Relaxed surfaces of YSF (P4/nmm)

Miller indices refer to the conventional cell with roughly a = 3.8 Å, c = 6.8 Å. A slab's termination, or an adsorbate's site, needn't be the most stable one. Unless it was free, the lattice is the bulk crystal's, which may come from another functional.

A (211) slab (14 F, 14 S and 14 Y atoms), relaxed in r2SCAN:
42
Lattice="7.7958 0 0 3.6604 7.6119 0 0 0 26.8534" pbc="T T F"
F 3.462 4.731 7.602
Y 4.754 6.469 7.963
S 7.198 5.48 8.197
F 10.463 7.396 8.252
S 2.344 1.146 8.536
Y 8.523 7.557 9.318
Y 2.7 3.714 9.401
S 5.185 2.596 9.885
F 8.344 3.028 9.912
S 4.394 5.854 10.413
F 9.206 5.454 10.469
Y 6.909 4.57 10.825
Y 0.925 1.02 11.039
F 6.453 0.22 11.296
S 7.062 7.358 11.602
S 2.595 2.99 12.04
F 7.324 2.556 12.212
Y 5.09 1.782 12.581
Y 10.486 5.752 12.607
F 8.268 4.926 13.017
S 5.238 4.52 13.217
S 0.728 0.109 13.636
F 9.154 7.314 13.837
Y 6.936 6.489 14.246
Y 8.672 2.847 14.272
F 6.438 2.073 14.641
S 3.371 1.639 14.814
S 2.564 4.883 15.251
F 7.308 4.409 15.557
Y 5.041 3.609 15.814
Y 6.852 0.059 16.028
S 5.232 6.387 16.44
F 8.216 6.787 16.384
F 5.417 1.601 16.941
S 8.577 2.033 16.968
Y 3.265 0.915 17.452
Y 8.899 4.684 17.535
S 3.621 3.483 18.318
F 6.959 4.844 18.601
S 10.224 6.761 18.656
Y 4.872 5.772 18.891
F 6.164 7.51 19.252

A (111) slab (10 F, 10 S and 10 Y atoms), relaxed in r2SCAN:
30
Lattice="5.3419 0 0 2.6709 7.324 0 0 0 26.6061" pbc="T T F"
S 2.671 1.777 7.759
Y 5.342 1.054 7.997
F 3.897 6.421 8.385
F 6.786 6.421 8.385
S 5.342 3.665 8.679
Y 2.671 4.442 9.019
Y 5.342 7.23 10.05
S 5.342 0.816 10.575
F 3.99 5.377 10.819
F 6.693 5.377 10.819
S 2.671 2.635 11.13
Y 5.342 3.466 11.479
Y 2.671 6.33 12.671
S 5.342 7.128 12.906
F 3.998 4.402 13.303
F 6.686 4.402 13.303
S 5.342 1.675 13.7
Y 2.671 2.473 13.935
Y 5.342 5.338 15.127
S 2.671 6.168 15.477
F 1.352 3.427 15.787
F 3.99 3.427 15.787
S 2.671 0.664 16.031
Y 5.342 1.574 16.556
Y 2.671 4.362 17.587
S 5.342 5.138 17.927
F 1.445 2.382 18.221
F 3.897 2.382 18.221
Y 2.671 0.426 18.609
S 2.671 7.026 18.847

A (100) slab (8 F, 8 S and 8 Y atoms), relaxed in r2SCAN:
24
Lattice="3.7773 0 0 0 6.8196 0 0 0 28.5205" pbc="T T F"
F 0.944 1.382 6.76
S 2.833 4.576 7.58
Y 2.833 1.963 7.737
F 2.833 0.099 9.372
Y 0.944 5.217 9.452
S 0.944 2.444 9.643
F 0.944 0.01 11.388
S 2.833 4.432 11.418
Y 2.833 1.526 11.467
F 2.833 0.004 13.317
S 0.944 2.414 13.328
Y 0.944 5.267 13.286
Y 2.833 1.552 15.234
S 2.833 4.406 15.193
F 0.944 6.816 15.204
S 0.944 2.388 17.102
Y 0.944 5.294 17.054
F 2.833 6.81 17.132
S 2.833 4.375 18.878
Y 2.833 1.602 19.069
F 0.944 6.72 19.149
Y 0.944 4.856 20.784
S 0.944 2.244 20.94
F 2.833 5.437 21.76

A (212) slab (14 F, 14 S and 14 Y atoms), relaxed in r2SCAN:
42
Lattice="7.7958 0 0 -1.8302 8.2456 0 0 0 26.021" pbc="T T F"
S -0.959 7.189 7.611
F 3.707 7.242 8.115
Y 6.998 0.927 8.328
F 4.698 1.301 8.829
S 6.747 3.605 9.008
Y 1.382 7.808 9.003
S 1.604 1.679 9.352
Y 5.147 5.835 9.431
F 3.676 3.979 9.617
F 2.59 6.185 10.157
Y 1.421 4.139 10.473
S 6.7 0.124 10.777
S -0.256 6.416 10.797
Y 5.01 2.476 10.924
F 3.678 0.376 11.147
F 2.768 2.785 11.888
Y 1.376 0.744 11.975
S 4.879 5.004 12.139
S -0.279 2.964 12.324
F 1.865 5.178 12.613
Y 3.197 7.196 12.59
Y -0.416 5.534 13.431
F 0.916 7.552 13.408
S 4.889 1.52 13.697
S 5.697 7.726 13.882
Y 3.234 3.74 14.046
F 1.843 1.699 14.133
F 0.933 4.108 14.874
Y -0.4 2.008 15.097
S 5.706 4.36 15.244
S 3.036 6.314 15.224
Y 3.189 0.345 15.548
F 0.19 6.545 15.864
F 0.934 0.505 16.404
Y 5.429 6.895 16.59
S 3.006 2.805 16.669
S 5.659 0.879 17.013
Y 1.399 4.922 17.018
F -0.087 3.184 17.192
Y 5.408 3.557 17.693
F -0.927 5.487 17.906
S 3.739 5.541 18.41

A (201) slab (12 F, 12 S and 12 Y atoms), relaxed in r2SCAN with the first 14 atoms held:
36
Lattice="3.7773 0 0 0 14.1526 0 0 0 26.2208" pbc="T T F"
F 0.944 5.816 11.29
F 2.833 12.892 11.29
Y 0.944 0.231 11.703
S 2.833 8.145 11.935
S 0.944 2.983 12.465
Y 2.833 10.897 12.697
F 2.833 5.312 13.11
F 0.944 12.388 13.11
Y 0.944 6.804 13.523
S 2.833 0.564 13.755
S 0.944 9.556 14.286
Y 2.833 3.316 14.517
F 0.944 4.808 14.931
F 2.833 11.884 14.931
F 2.833 1.621 6.835
Y 0.944 1.795 7.983
S 2.833 9.065 8.129
F 0.944 12.453 8.178
S 0.944 4.15 8.785
Y 2.833 11.466 8.953
F 2.833 6.45 9.577
S 2.833 1.118 9.832
Y 0.944 7.875 9.793
S 0.944 10.59 10.675
Y 2.833 4.485 10.753
S 2.833 7.11 15.546
Y 0.944 13.215 15.468
S 0.944 2.43 16.389
Y 2.833 9.825 16.427
F 0.944 11.25 16.643
Y 0.944 6.235 17.268
S 2.833 13.55 17.436
F 2.833 5.248 18.043
S 0.944 8.636 18.092
Y 2.833 1.753 18.238
F 0.944 1.927 19.386
